Relaxed structures: Pmn21 Cu3AsS4(010) on P42/nmc HfO2(101)

1 cell of Cu3AsS4(010) on 2 of HfO2(101), with [001] along [10-1]; the film is strained by +2.6% and −2.8% in the plane and +0.6% along its normal. The learned potential PET-MAD placed the film on the substrate, for up to three pairs of terminations. DFT then relaxed up to 6 Å on each side of the interface, with the rest of the substrate held and the rest of the film rigid, and the same atoms of each slab alone.

The interface (8 As, 24 Cu, 28 Hf, 56 O and 32 S atoms), relaxed in r2SCAN+rVV10:
148
Lattice="0 6.265 0 -7.1284 0 0 0 0 60.48" pbc="T T F"
O -5.362 5.683 7.854
O -1.798 5.683 7.854
O -3.564 2.238 8.057
O 0 2.238 8.057
Hf -5.352 1.302 8.688
Hf -1.788 1.302 8.688
Hf -7.116 4.524 8.785
Hf -3.552 4.524 8.785
O -5.343 3.644 9.369
O -1.779 3.644 9.369
O -3.57 0.114 9.614
O -0.006 0.114 9.614
O -5.35 1.509 10.756
O -1.786 1.509 10.756
O -7.126 4.261 11.019
O -3.562 4.261 11.019
Hf -5.347 3.38 11.614
Hf -1.783 3.38 11.614
Hf -7.127 0.277 11.658
Hf -3.563 0.277 11.658
O -5.346 5.679 12.241
O -1.782 5.679 12.241
O -3.564 2.149 12.508
O 0 2.149 12.508
O -5.346 3.565 13.698
O -1.782 3.565 13.698
O -3.564 0.022 13.983
O 0 0.022 13.983
Hf -3.564 2.3 14.573
Hf 0 2.3 14.573
Hf -5.346 5.433 14.573
Hf -1.782 5.433 14.573
O -5.346 1.446 15.164
O -1.782 1.446 15.164
O -3.564 4.168 15.448
O 0 4.168 15.448
O -5.346 5.593 16.63
O -1.782 5.593 16.63
O -3.564 2.05 16.914
O 0 2.05 16.914
Hf -5.346 1.196 17.505
Hf -1.782 1.196 17.505
Hf -3.564 4.328 17.505
Hf 0 4.328 17.505
O -5.346 3.474 18.095
O -1.782 3.474 18.095
O -3.564 6.196 18.379
O 0 6.196 18.379
O -5.346 1.356 19.561
O -1.782 1.356 19.561
O -3.564 4.077 19.845
O 0 4.077 19.845
Hf -3.564 0.091 20.436
Hf 0 0.091 20.436
Hf -5.346 3.223 20.436
Hf -1.782 3.223 20.436
O -5.346 5.502 21.026
O -1.782 5.502 21.026
O -3.564 1.959 21.311
O 0 1.959 21.311
O -5.345 3.373 22.488
O -1.78 3.373 22.489
O -3.565 6.128 22.78
O 0 6.124 22.776
Hf -5.349 5.24 23.338
Hf -1.784 5.242 23.337
Hf -3.566 2.114 23.397
Hf -0.001 2.115 23.392
O -5.35 1.288 24.029
O -1.781 1.287 24.028
O -7.124 3.993 24.218
O -3.562 4.002 24.214
O -5.357 5.405 25.369
O -1.766 5.403 25.368
O -3.564 1.94 25.787
O -0.002 1.944 25.802
Hf -5.351 0.921 26.347
Hf -1.783 0.919 26.346
Hf -7.128 4.188 26.271
Hf -3.563 4.194 26.264
O -5.337 3.467 27.06
O -1.79 3.469 27.06
O -7.125 6.041 27.113
O -3.561 6.042 27.089
S -5.293 1.259 29.086
S -1.831 1.26 29.086
Cu -5.319 3.49 29.133
Cu -1.805 3.49 29.133
As -7.127 0.403 30.016
S -7.126 4.421 30.044
S -3.561 4.431 30.123
Cu -3.561 0.403 30.257
S -7.128 1.228 32.091
Cu -7.127 3.509 32.138
As -3.559 3.55 32.218
S -3.561 1.298 32.328
Cu -5.388 0.336 33.255
Cu -1.736 0.34 33.264
S -5.354 4.336 33.307
S -1.767 4.338 33.314
S -5.344 1.209 35.361
S -1.785 1.214 35.369
Cu -5.325 3.485 35.42
Cu -1.799 3.496 35.432
S -7.114 4.405 36.448
As -7.126 0.407 36.461
Cu -3.569 0.398 36.547
S -3.565 4.377 36.566
S -0.001 1.246 38.534
As -3.563 3.538 38.64
Cu 0 3.535 38.555
S -3.549 1.27 38.651
Cu -5.365 0.362 39.667
Cu -1.761 0.356 39.683
S -5.349 4.346 39.733
S -1.78 4.342 39.739
S -5.344 1.209 41.783
S -1.785 1.214 41.791
Cu -5.325 3.485 41.842
Cu -1.799 3.496 41.854
As -7.126 0.407 42.883
S -7.114 4.405 42.87
Cu -3.569 0.398 42.969
S -3.565 4.377 42.988
S -0.001 1.246 44.956
Cu 0 3.535 44.977
S -3.549 1.27 45.073
As -3.563 3.538 45.062
Cu -5.365 0.362 46.089
Cu -1.761 0.356 46.105
S -5.349 4.346 46.155
S -1.78 4.342 46.161
S -5.302 1.206 48.202
S -1.823 1.204 48.21
Cu -5.3 3.48 48.262
Cu -1.82 3.475 48.265
As -7.124 0.402 49.219
S -7.127 4.399 49.226
S -3.562 4.353 49.428
Cu -3.565 0.383 49.51
S -0.003 1.303 51.273
Cu -7.122 3.634 51.376
As -3.564 3.532 51.534
S -3.567 1.253 51.663
Cu -5.409 0.066 51.905
Cu -1.725 0.064 51.9
S -5.334 4.274 52.632
S -1.791 4.274 52.627

The strained slab of Pmn21 Cu3AsS4(010) alone (8 As, 24 Cu and 32 S atoms), relaxed in r2SCAN+rVV10:
64
Lattice="0 6.265 0 -7.1284 0 0 0 0 38.4" pbc="T T F"
S -5.334 1.176 7.354
S -1.784 1.176 7.352
Cu -5.306 3.247 8.035
Cu -1.812 3.246 8.033
S -7.124 4.449 8.317
As -7.124 0.46 8.437
Cu -3.558 0.477 8.584
S -3.559 4.46 8.654
Cu -7.125 3.543 10.436
S -7.125 1.26 10.548
S -3.559 1.295 10.723
As -3.556 3.563 10.72
Cu -5.375 0.356 11.686
Cu -1.744 0.36 11.695
S -5.39 4.355 11.74
S -1.726 4.357 11.746
S -5.341 1.233 13.798
S -1.782 1.238 13.806
Cu -5.322 3.509 13.857
Cu -1.796 3.52 13.87
As -7.123 0.431 14.898
S -7.111 4.429 14.886
Cu -3.567 0.422 14.985
S -3.562 4.401 15.004
S -7.127 1.27 16.971
Cu -7.126 3.559 16.992
S -3.546 1.294 17.089
As -3.56 3.562 17.077
Cu -5.363 0.386 18.104
Cu -1.758 0.38 18.12
S -5.346 4.37 18.17
S -1.778 4.366 18.176
S -5.341 1.233 20.22
S -1.782 1.238 20.228
Cu -5.322 3.509 20.279
Cu -1.796 3.52 20.291
As -7.123 0.431 21.32
S -7.111 4.429 21.308
Cu -3.567 0.422 21.407
S -3.562 4.401 21.425
S -7.127 1.27 23.393
Cu -7.126 3.559 23.414
S -3.546 1.294 23.511
As -3.56 3.562 23.499
Cu -5.363 0.386 24.526
Cu -1.758 0.38 24.542
S -5.346 4.37 24.592
S -1.778 4.366 24.598
S -5.299 1.23 26.639
S -1.82 1.228 26.647
Cu -5.298 3.504 26.699
Cu -1.817 3.499 26.702
As -7.121 0.426 27.656
S -7.124 4.423 27.663
Cu -3.562 0.407 27.947
S -3.56 4.377 27.866
S 0 1.327 29.71
Cu -7.119 3.658 29.814
As -3.561 3.556 29.972
S -3.564 1.277 30.1
Cu -5.407 0.09 30.342
Cu -1.723 0.088 30.337
S -5.331 4.298 31.07
S -1.789 4.298 31.064
